Relaxed point defects in Ti3B4 (Immm)

Each is one defect in a periodic cell, named by the atoms that it adds and removes. Nearby atoms may have rearranged, and its site needn't be the most stable one. Unless it was free, the lattice is the bulk crystal's, which may come from another functional.

P in place of one Ti atom (B60PTi44), relaxed in r2SCAN:
105
Lattice="0 9.7685 0 7.583 -4.8842 6.8604 7.583 4.8842 -6.8604" pbc="T T T"
B 7.58 6.567 -5.147
B 7.591 9.768 -5.068
B 7.58 12.97 -5.147
Ti 6.157 4.884 -4.331
Ti 6.096 8.123 -4.333
Ti 9.1 8.133 -4.34
Ti 6.096 11.414 -4.333
Ti 9.1 11.404 -4.34
P 9.1 4.884 -3.571
Ti 4.568 3.26 -2.554
Ti 4.568 6.508 -2.554
Ti 4.563 9.768 -2.557
Ti 7.599 3.26 -2.515
Ti 10.6 3.26 -2.515
Ti 7.599 6.508 -2.515
Ti 10.6 6.508 -2.515
Ti 7.59 9.768 -2.544
Ti 10.609 9.768 -2.544
B 3.037 1.632 -1.827
B 6.074 1.627 -1.814
B 9.1 1.622 -1.801
B 12.126 1.627 -1.814
B 3.042 4.884 -1.827
B 6.077 4.884 -1.795
B 12.123 4.884 -1.795
B 3.037 8.136 -1.827
B 6.074 8.141 -1.814
B 9.1 8.146 -1.801
B 12.126 8.141 -1.814
B 9.1 4.884 -1.629
B 1.517 1.631 -0.904
B 4.551 1.63 -0.899
B 7.582 1.622 -0.88
B 10.618 1.622 -0.88
B 13.648 1.63 -0.899
B 1.517 4.884 -0.908
B 4.555 4.884 -0.892
B 13.644 4.884 -0.892
B 1.517 8.138 -0.904
B 4.551 8.138 -0.899
B 7.582 8.147 -0.88
B 10.618 8.147 -0.88
B 13.648 8.138 -0.899
B 7.564 4.884 -0.835
B 10.636 4.884 -0.835
Ti 9.1 3.236 0.029
Ti 3.033 3.272 -0.032
Ti 6.069 3.255 0
Ti 12.13 3.255 0
Ti 3.033 6.497 -0.032
Ti 6.069 6.514 0
Ti 9.1 6.533 0.029
Ti 12.13 6.514 0
Ti 3.024 9.768 -0.026
Ti 6.06 9.768 -0.009
Ti 9.1 9.768 -0.003
Ti 12.139 9.768 -0.009
B 1.517 1.64 0.848
B 1.517 8.128 0.848
B 4.548 1.626 0.861
B 7.575 1.62 0.887
B 10.624 1.62 0.887
B 13.652 1.626 0.861
B 1.517 4.884 0.859
B 4.548 4.884 0.879
B 7.574 4.884 0.91
B 10.625 4.884 0.91
B 13.651 4.884 0.879
B 4.548 8.142 0.861
B 7.575 8.149 0.887
B 10.624 8.149 0.887
B 13.652 8.142 0.861
B 3.037 1.682 1.714
B 3.037 8.086 1.714
B 6.046 1.614 1.809
B 9.1 1.622 1.807
B 12.153 1.614 1.809
B 3.025 4.884 1.792
B 6.056 4.884 1.819
B 9.1 4.884 1.823
B 12.144 4.884 1.819
B 9.1 8.147 1.807
B 6.046 8.154 1.809
B 12.153 8.154 1.809
Ti 4.459 0 2.529
Ti 7.58 0 2.539
Ti 10.619 0 2.539
Ti 4.521 3.239 2.527
Ti 7.573 3.249 2.542
Ti 10.626 3.249 2.542
Ti 4.521 6.53 2.527
Ti 7.573 6.519 2.542
Ti 10.626 6.519 2.542
Ti 6.048 -1.624 4.307
Ti 9.1 -1.623 4.298
Ti 6.048 1.624 4.307
Ti 9.1 1.623 4.298
Ti 6.053 4.884 4.304
Ti 9.1 4.884 4.308
B 7.579 -3.252 5.033
B 7.574 0 5.033
B 7.579 3.252 5.033
Ti 7.583 -1.613 6.828
Ti 7.583 1.613 6.828
Ti 7.592 4.884 6.834

P in place of one B atom (B59PTi45), relaxed in r2SCAN:
105
Lattice="0 9.7685 0 7.583 -4.8842 6.8604 7.583 4.8842 -6.8604" pbc="T T T"
B 7.583 6.518 -5.057
B 7.587 9.77 -5.051
B 7.583 13.021 -5.057
Ti 9.102 4.886 -4.374
Ti 6.067 4.886 -4.322
Ti 6.065 8.144 -4.32
Ti 9.102 8.143 -4.322
Ti 6.065 11.395 -4.32
Ti 9.102 11.396 -4.322
Ti 7.526 3.208 -2.551
Ti 10.678 3.208 -2.551
Ti 7.526 6.563 -2.551
Ti 10.678 6.563 -2.551
Ti 4.545 3.254 -2.539
Ti 4.546 6.517 -2.539
Ti 4.543 9.77 -2.539
Ti 7.586 9.77 -2.54
Ti 10.619 9.77 -2.54
P 9.102 4.886 -1.948
B 3.033 1.629 -1.809
B 6.059 1.617 -1.802
B 9.102 1.622 -1.806
B 12.145 1.617 -1.802
B 3.03 4.886 -1.808
B 6.046 4.886 -1.806
B 12.158 4.886 -1.806
B 3.033 8.142 -1.809
B 9.102 8.15 -1.806
B 6.059 8.154 -1.802
B 12.145 8.154 -1.802
B 1.519 1.632 -0.885
B 4.547 1.626 -0.882
B 7.582 1.618 -0.878
B 10.622 1.618 -0.878
B 13.657 1.626 -0.881
B 1.519 4.886 -0.883
B 4.54 4.886 -0.881
B 13.665 4.886 -0.881
B 1.519 8.139 -0.885
B 4.547 8.145 -0.881
B 13.657 8.145 -0.881
B 7.582 8.153 -0.878
B 10.622 8.153 -0.878
B 7.497 4.885 -0.835
B 10.708 4.885 -0.834
Ti 0.004 0.001 -0.001
Ti 3.034 0.001 -0.001
Ti 6.065 0.001 0.003
Ti 9.102 0.001 0.003
Ti 12.139 0.001 0.004
Ti 6.056 3.248 0.008
Ti 9.102 3.239 0.021
Ti 12.149 3.248 0.008
Ti 0.003 3.259 0
Ti 3.035 3.259 0
Ti 0.003 6.513 0
Ti 3.035 6.513 0
Ti 6.056 6.523 0.008
Ti 9.102 6.532 0.021
Ti 12.148 6.523 0.008
B 1.519 1.639 0.877
B 4.551 1.63 0.883
B 7.584 1.625 0.886
B 10.62 1.624 0.886
B 13.653 1.63 0.883
B 1.519 4.886 0.882
B 4.549 4.885 0.886
B 7.58 4.886 0.9
B 10.624 4.886 0.9
B 13.656 4.886 0.886
B 1.519 8.132 0.877
B 4.551 8.141 0.883
B 7.584 8.147 0.886
B 10.62 8.147 0.886
B 13.652 8.141 0.883
B 3.038 1.634 1.803
B 6.068 1.627 1.81
B 9.102 1.627 1.813
B 12.136 1.627 1.811
B 3.034 4.886 1.809
B 6.065 4.885 1.819
B 9.102 4.886 1.816
B 12.139 4.886 1.819
B 3.038 8.137 1.803
B 6.068 8.144 1.811
B 9.102 8.144 1.813
B 12.136 8.144 1.811
Ti 4.554 0.001 2.538
Ti 7.581 0.001 2.543
Ti 10.623 0.001 2.543
Ti 4.556 3.26 2.54
Ti 7.584 3.254 2.544
Ti 10.62 3.254 2.544
Ti 4.556 6.511 2.54
Ti 7.584 6.517 2.544
Ti 10.62 6.517 2.544
Ti 6.075 -1.63 4.322
Ti 9.102 -1.626 4.32
Ti 6.075 1.633 4.322
Ti 9.102 1.628 4.32
Ti 6.078 4.886 4.321
Ti 9.102 4.886 4.321
B 7.588 -3.255 5.052
B 7.59 0.001 5.052
B 7.588 3.258 5.052

Os in place of one Ti atom (B60OsTi44), relaxed in r2SCAN:
105
Lattice="0 9.7685 0 7.583 -4.8842 6.8604 7.583 4.8842 -6.8604" pbc="T T T"
Ti 7.58 4.886 -6.856
Ti 7.588 8.132 -6.854
Ti 7.588 11.408 -6.854
B 7.589 6.512 -5.036
B 7.588 9.77 -5.047
B 7.589 13.027 -5.036
Ti 6.046 4.886 -4.323
Os 9.102 4.886 -4.322
Ti 6.076 8.134 -4.317
Ti 9.102 8.13 -4.323
Ti 6.076 11.406 -4.317
Ti 9.102 11.409 -4.323
Ti 4.555 3.257 -2.539
Ti 7.589 3.266 -2.545
Ti 10.615 3.266 -2.545
Ti 4.555 6.514 -2.539
Ti 7.589 6.505 -2.545
Ti 10.615 6.505 -2.545
Ti 4.556 9.77 -2.545
Ti 7.589 9.77 -2.539
Ti 10.615 9.77 -2.539
B 3.038 1.624 -1.806
B 6.071 1.631 -1.808
B 9.102 1.639 -1.808
B 12.133 1.631 -1.808
B 3.033 4.886 -1.802
B 6.067 4.886 -1.802
B 9.102 4.886 -1.833
B 12.137 4.886 -1.802
B 3.038 8.147 -1.806
B 6.071 8.14 -1.808
B 9.102 8.132 -1.808
B 12.133 8.14 -1.808
B 1.519 1.619 -0.879
B 4.551 1.624 -0.883
B 7.584 1.629 -0.884
B 10.62 1.629 -0.884
B 13.653 1.624 -0.882
B 1.519 4.886 -0.878
B 4.547 4.886 -0.879
B 7.583 4.886 -0.894
B 10.621 4.886 -0.894
B 13.657 4.886 -0.879
B 4.551 8.147 -0.883
B 7.584 8.142 -0.884
B 10.62 8.142 -0.884
B 13.653 8.147 -0.882
B 1.519 8.152 -0.879
Ti 3.04 0.001 0.004
Ti 9.102 0.001 -0.003
Ti 3.033 3.247 0.006
Ti 6.066 3.255 0.002
Ti 9.102 3.253 -0.009
Ti 12.138 3.255 0.002
Ti 3.033 6.524 0.006
Ti 6.066 6.516 0.002
Ti 9.102 6.519 -0.009
Ti 12.138 6.516 0.002
Ti 6.075 9.77 -0.005
Ti 12.129 9.77 -0.005
B 1.519 1.642 0.886
B 4.553 1.62 0.887
B 7.588 1.628 0.883
B 10.616 1.628 0.883
B 13.651 1.62 0.887
B 1.519 4.886 0.887
B 4.551 4.886 0.887
B 7.587 4.886 0.875
B 10.617 4.886 0.875
B 13.653 4.886 0.887
B 1.519 8.129 0.886
B 7.587 8.143 0.883
B 10.616 8.143 0.883
B 4.553 8.151 0.887
B 13.651 8.151 0.887
B 3.032 1.628 1.824
B 6.069 1.625 1.809
B 9.102 1.629 1.809
B 12.135 1.625 1.809
B 3.033 4.886 1.813
B 6.066 4.886 1.807
B 9.102 4.886 1.804
B 12.138 4.886 1.807
B 3.032 8.143 1.824
B 6.069 8.146 1.809
B 9.102 8.142 1.809
B 12.135 8.146 1.809
Ti 4.575 0.001 2.537
Ti 7.578 0.001 2.54
Ti 10.626 0.001 2.54
Ti 4.545 3.25 2.543
Ti 7.588 3.258 2.539
Ti 10.616 3.258 2.539
Ti 4.545 6.522 2.543
Ti 7.588 6.513 2.539
Ti 10.616 6.513 2.539
Ti 6.066 -1.628 4.321
Ti 9.102 -1.628 4.327
Ti 6.066 1.63 4.321
Ti 9.102 1.631 4.327
Ti 6.065 4.886 4.315
Ti 9.102 4.886 4.318
B 7.583 -3.26 5.054
B 7.587 0.001 5.058
B 7.583 3.263 5.054

Os in place of one B atom (B59OsTi45), relaxed in r2SCAN:
105
Lattice="0 9.7685 0 7.583 -4.8842 6.8604 7.583 4.8842 -6.8604" pbc="T T T"
B 7.581 6.545 -5.1
B 7.589 9.768 -5.051
B 7.581 12.992 -5.1
Ti 9.1 4.884 -4.555
Ti 6.117 4.884 -4.306
Ti 6.064 8.146 -4.327
Ti 9.1 8.161 -4.329
Ti 6.064 11.391 -4.327
Ti 9.1 11.376 -4.329
Ti 7.476 3.16 -2.52
Ti 10.723 3.16 -2.52
Ti 4.551 3.259 -2.538
Ti 4.551 6.509 -2.538
Ti 7.476 6.608 -2.52
Ti 10.723 6.608 -2.52
Ti 4.542 9.768 -2.537
Ti 7.587 9.768 -2.53
Ti 10.613 9.768 -2.53
Os 9.1 4.884 -2.211
B 3.032 1.633 -1.817
B 6.045 1.594 -1.778
B 9.1 1.605 -1.779
B 12.154 1.594 -1.778
B 3.027 4.884 -1.808
B 6.011 4.884 -1.771
B 12.188 4.884 -1.771
B 3.032 8.135 -1.817
B 6.045 8.174 -1.778
B 9.1 8.163 -1.779
B 12.154 8.174 -1.778
B 1.517 1.642 -0.907
B 4.539 1.626 -0.881
B 7.576 1.608 -0.856
B 10.623 1.608 -0.856
B 13.66 1.626 -0.881
B 1.517 4.884 -0.89
B 4.514 4.884 -0.872
B 13.685 4.884 -0.872
B 1.517 8.126 -0.907
B 4.539 8.143 -0.881
B 13.66 8.143 -0.881
B 7.576 8.161 -0.856
B 10.623 8.161 -0.856
B 7.465 4.884 -0.817
B 10.734 4.884 -0.817
Ti 6.052 0 0.016
Ti 9.1 0 0.022
Ti 12.147 0 0.016
Ti 6.043 3.249 0.02
Ti 12.157 3.249 0.02
Ti 3.03 3.264 -0.008
Ti 9.1 3.254 0.029
Ti 3.03 6.504 -0.008
Ti 6.043 6.52 0.02
Ti 9.1 6.515 0.029
Ti 12.157 6.52 0.02
Ti 3.032 9.768 -0.02
B 1.517 1.686 0.845
B 1.517 8.083 0.845
B 4.549 1.633 0.878
B 7.577 1.622 0.899
B 10.622 1.622 0.899
B 13.65 1.633 0.878
B 1.517 4.884 0.875
B 4.539 4.884 0.891
B 7.571 4.884 0.906
B 10.628 4.884 0.906
B 13.66 4.884 0.891
B 4.549 8.136 0.878
B 7.577 8.146 0.899
B 10.622 8.146 0.899
B 13.65 8.136 0.878
B 6.057 1.62 1.821
B 9.1 1.628 1.818
B 12.143 1.62 1.821
B 3.035 1.661 1.76
B 3.027 4.884 1.81
B 6.059 4.884 1.824
B 9.1 4.884 1.816
B 12.14 4.884 1.824
B 3.035 8.107 1.76
B 6.057 8.148 1.821
B 9.1 8.141 1.818
B 12.143 8.148 1.821
Ti 4.552 3.262 2.534
Ti 4.552 6.507 2.534
Ti 4.499 0 2.554
Ti 7.573 0 2.55
Ti 10.627 0 2.55
Ti 7.573 3.254 2.551
Ti 10.627 3.254 2.551
Ti 7.573 6.514 2.551
Ti 10.627 6.514 2.551
Ti 6.066 -1.625 4.322
Ti 9.1 -1.623 4.308
Ti 6.066 1.625 4.322
Ti 9.1 1.623 4.308
Ti 6.074 4.884 4.324
Ti 9.1 4.884 4.314
B 7.584 -3.251 5.044
B 7.584 3.251 5.044
B 7.59 0 5.052
Ti 7.584 4.884 6.841
Ti 7.586 -1.62 6.853
Ti 7.586 1.62 6.853
